Relaxed structures: R-3m KTbS2(10-14) on P63/mmc MoSe2(0001)

3 cells of KTbS2(10-14) on 11 of MoSe2(0001), with [20-2-1] along [5-4-10]; the film is strained by +2.9% and −3.1% in the plane and +0.2% along its normal. The learned potential PET-MAD placed the film on the substrate, for up to three pairs of terminations. DFT then relaxed up to 6 Å on each side of the interface, with the rest of the substrate held and the rest of the film rigid, and the same atoms of each slab alone.

The interface (21 K, 44 Mo, 42 S, 88 Se and 21 Tb atoms), relaxed in r2SCAN+rVV10:
216
Lattice="-1.655 8.5995 0 -11.5849 -2.8665 0 0 0 57.6" pbc="T T F"
Se -9.925 -1.911 6.712
Se -11.58 0.955 6.712
Se -8.27 0.955 6.712
Se -4.96 0.955 6.712
Se -1.65 0.955 6.712
Se -9.925 3.822 6.712
Se -6.615 3.822 6.712
Se -3.305 3.822 6.712
Se -8.27 6.688 6.712
Se -4.96 6.688 6.712
Se -1.65 6.688 6.712
Mo -11.582 -0.956 8.367
Mo -8.272 -0.956 8.367
Mo -4.962 -0.956 8.367
Mo -9.927 1.91 8.367
Mo -6.617 1.91 8.367
Mo -3.307 1.91 8.367
Mo -11.582 4.777 8.367
Mo -8.272 4.777 8.367
Mo -4.962 4.777 8.367
Mo -1.652 4.777 8.367
Mo -3.307 7.643 8.367
Se -9.928 -1.912 10.016
Se -11.582 0.954 10.016
Se -8.273 0.954 10.016
Se -4.963 0.954 10.016
Se -1.653 0.954 10.016
Se -9.928 3.821 10.016
Se -6.617 3.821 10.016
Se -3.308 3.821 10.016
Se -8.273 6.687 10.016
Se -4.963 6.687 10.016
Se -1.653 6.687 10.016
Se -11.585 -0.955 13.301
Se -8.275 -0.956 13.301
Se -4.965 -0.955 13.301
Se -9.93 1.911 13.301
Se -6.62 1.911 13.301
Se -3.31 1.911 13.301
Se -11.585 4.777 13.301
Se -8.275 4.778 13.301
Se -4.965 4.777 13.301
Se -1.655 4.777 13.301
Se -3.31 7.644 13.301
Mo -9.93 -1.911 14.96
Mo -11.585 0.956 14.96
Mo -8.275 0.956 14.96
Mo -4.965 0.956 14.96
Mo -1.655 0.956 14.96
Mo -9.93 3.822 14.96
Mo -6.62 3.822 14.96
Mo -3.31 3.822 14.96
Mo -8.275 6.689 14.96
Mo -4.965 6.689 14.96
Mo -1.655 6.689 14.96
Se -11.585 -0.955 16.619
Se -8.275 -0.956 16.619
Se -4.965 -0.955 16.619
Se -9.93 1.911 16.619
Se -6.62 1.911 16.619
Se -3.31 1.911 16.619
Se -11.585 4.777 16.619
Se -8.275 4.778 16.619
Se -4.965 4.777 16.619
Se -1.655 4.777 16.619
Se -3.31 7.644 16.619
Se -9.93 -1.911 19.864
Se -11.585 0.956 19.864
Se -8.275 0.956 19.864
Se -4.965 0.956 19.864
Se -1.655 0.956 19.864
Se -9.93 3.822 19.864
Se -6.62 3.822 19.864
Se -3.31 3.822 19.864
Se -8.275 6.689 19.864
Se -4.965 6.689 19.864
Se -1.655 6.689 19.864
Mo -11.585 -0.955 21.523
Mo -8.275 -0.956 21.523
Mo -4.965 -0.955 21.523
Mo -9.93 1.911 21.523
Mo -6.62 1.911 21.523
Mo -3.31 1.911 21.523
Mo -11.585 4.777 21.523
Mo -8.275 4.778 21.523
Mo -4.965 4.777 21.523
Mo -1.655 4.777 21.523
Mo -3.31 7.644 21.523
Se -9.93 -1.911 23.182
Se -11.585 0.956 23.182
Se -8.275 0.956 23.182
Se -4.965 0.956 23.182
Se -1.655 0.956 23.182
Se -9.93 3.822 23.182
Se -6.62 3.822 23.182
Se -3.31 3.822 23.182
Se -8.275 6.689 23.182
Se -4.965 6.689 23.182
Se -1.655 6.689 23.182
Se -11.588 -0.952 26.444
Se -8.286 -0.958 26.429
Se -4.97 -0.956 26.411
Se -9.944 1.907 26.445
Se -6.637 1.902 26.418
Se -3.314 1.909 26.423
Se -11.602 4.775 26.441
Se -8.295 4.768 26.417
Se -4.967 4.774 26.416
Se -1.653 4.779 26.446
Se -3.312 7.651 26.432
Mo -9.933 -1.915 28.094
Mo -11.589 0.951 28.109
Mo -8.281 0.95 28.092
Mo -4.976 0.954 28.073
Mo -1.667 0.96 28.092
Mo -9.944 3.824 28.092
Mo -6.633 3.818 28.063
Mo -3.32 3.815 28.08
Mo -8.274 6.681 28.066
Mo -4.976 6.69 28.069
Mo -1.673 6.693 28.101
Se -8.254 -0.969 29.739
Se -4.969 -0.954 29.726
Se -6.622 1.916 29.728
Se -3.333 1.905 29.74
Se -8.276 4.776 29.732
Se -4.983 4.777 29.719
Se -3.344 7.653 29.747
Se -11.587 -0.969 29.757
Se -9.926 1.918 29.755
Se -11.604 4.778 29.758
Se -1.677 4.775 29.75
S -9.383 -0.053 32.935
S -5.496 0.892 32.918
S -1.648 1.837 32.922
K -11.691 1.979 32.879
K -7.84 2.933 32.867
K -3.957 3.884 32.879
Tb -10.889 -2.284 33.232
Tb -7.034 -1.316 33.228
Tb -3.16 -0.383 33.224
S -10.178 4.93 33.221
S -6.331 5.873 33.208
S -2.449 6.822 33.23
S -10.878 -2.395 35.884
S -7.015 -1.436 35.881
S -3.155 -0.488 35.877
K -9.344 0.567 35.994
K -5.483 1.518 35.984
K -1.622 2.474 35.986
Tb -10.174 4.799 35.974
Tb -6.314 5.751 35.968
Tb -2.451 6.706 35.976
S -11.688 2.493 36.145
S -7.829 3.448 36.142
S -3.968 4.402 36.143
S -10.177 4.817 38.753
S -6.316 5.772 38.753
S -2.454 6.728 38.753
K -10.877 -1.818 38.93
K -7.015 -0.862 38.93
K -3.153 0.093 38.93
Tb -11.704 2.482 38.93
Tb -7.843 3.437 38.93
Tb -3.981 4.393 38.93
S -9.369 1.103 39.107
S -5.508 2.059 39.107
S -1.646 3.014 39.107
S -11.747 2.461 41.704
S -7.885 3.417 41.704
S -4.023 4.372 41.704
Tb -9.412 1.082 41.881
Tb -5.551 2.038 41.881
Tb -1.689 2.993 41.881
K -10.239 5.382 41.881
K -6.378 6.338 41.881
K -2.516 7.293 41.881
S -10.939 -1.252 42.058
S -7.077 -0.297 42.058
S -3.215 0.659 42.058
S -9.454 1.061 44.654
S -5.593 2.017 44.654
S -1.731 2.972 44.654
Tb -10.982 -1.273 44.832
Tb -7.12 -0.318 44.832
Tb -3.259 0.638 44.832
K -11.809 3.027 44.831
K -7.947 3.982 44.831
K -4.085 4.938 44.831
S -10.302 5.947 45.009
S -6.44 6.903 45.009
S -2.578 7.858 45.009
S -10.991 -1.292 47.609
S -7.13 -0.336 47.609
S -3.268 0.619 47.609
K -9.467 1.603 47.784
K -5.606 2.559 47.784
K -1.744 3.514 47.784
Tb -10.306 5.964 47.783
Tb -6.444 6.919 47.783
Tb -2.582 7.875 47.783
S -11.81 3.605 47.851
S -7.948 4.56 47.851
S -4.087 5.516 47.851
Tb -11.8 3.475 50.495
Tb -7.938 4.43 50.495
Tb -4.077 5.386 50.495
S -10.289 5.836 50.53
S -6.427 6.791 50.53
S -2.566 7.747 50.53
K -10.985 -0.737 50.858
K -7.123 0.218 50.858
K -3.261 1.173 50.858
S -9.469 2.245 50.873
S -5.608 3.2 50.873
S -1.746 4.156 50.873

The strained slab of R-3m KTbS2(10-14) alone (21 K, 42 S and 21 Tb atoms), relaxed in r2SCAN+rVV10:
84
Lattice="-1.655 8.5995 0 -11.5849 -2.8665 0 0 0 32" pbc="T T F"
S -9.37 -0.048 7.007
S -5.508 0.907 7.005
S -1.647 1.864 7.008
K -11.709 1.976 6.994
K -7.847 2.931 7.005
K -3.986 3.892 6.991
S -10.196 4.947 7.338
S -6.334 5.903 7.338
S -2.473 6.858 7.337
Tb -10.898 -2.246 7.387
Tb -7.036 -1.29 7.386
Tb -3.174 -0.335 7.387
S -10.889 -2.374 10.026
S -7.027 -1.417 10.026
S -3.165 -0.462 10.026
K -9.359 0.585 10.106
K -5.495 1.542 10.102
K -1.637 2.496 10.107
Tb -10.185 4.813 10.098
Tb -6.323 5.769 10.098
Tb -2.461 6.724 10.098
S -11.701 2.512 10.264
S -7.84 3.467 10.265
S -3.978 4.423 10.264
S -10.19 4.836 12.878
S -6.329 5.792 12.878
S -2.467 6.747 12.878
K -10.889 -1.798 13.055
K -7.028 -0.842 13.055
K -3.166 0.113 13.055
Tb -11.717 2.502 13.056
Tb -7.856 3.457 13.056
Tb -3.994 4.413 13.056
S -9.382 1.123 13.232
S -5.521 2.079 13.232
S -1.659 3.034 13.232
S -11.76 2.481 15.829
S -7.898 3.437 15.829
S -4.036 4.392 15.829
Tb -9.425 1.102 16.006
Tb -5.564 2.057 16.006
Tb -1.702 3.013 16.006
K -10.252 5.402 16.006
K -6.391 6.358 16.006
K -2.529 7.313 16.006
S -10.952 -1.232 16.183
S -7.09 -0.277 16.183
S -3.228 0.679 16.183
S -9.467 1.081 18.78
S -5.606 2.037 18.78
S -1.744 2.992 18.78
Tb -10.995 -1.253 18.957
Tb -7.133 -0.298 18.957
Tb -3.271 0.658 18.957
K -11.822 3.047 18.956
K -7.96 4.002 18.956
K -4.098 4.958 18.956
S -10.315 5.967 19.134
S -6.453 6.923 19.134
S -2.591 7.878 19.134
S -11.004 -1.272 21.734
S -7.143 -0.316 21.734
S -3.281 0.639 21.734
K -9.48 1.623 21.91
K -5.619 2.579 21.91
K -1.757 3.534 21.91
Tb -10.319 5.984 21.908
Tb -6.457 6.939 21.908
Tb -2.595 7.895 21.908
S -11.823 3.624 21.976
S -7.961 4.58 21.976
S -4.099 5.535 21.976
Tb -11.813 3.495 24.62
Tb -7.951 4.45 24.62
Tb -4.09 5.406 24.62
S -10.302 5.855 24.655
S -6.44 6.811 24.655
S -2.579 7.766 24.655
K -10.998 -0.718 24.983
K -7.136 0.238 24.983
K -3.274 1.193 24.983
S -9.482 2.265 24.998
S -5.621 3.22 24.998
S -1.759 4.176 24.998
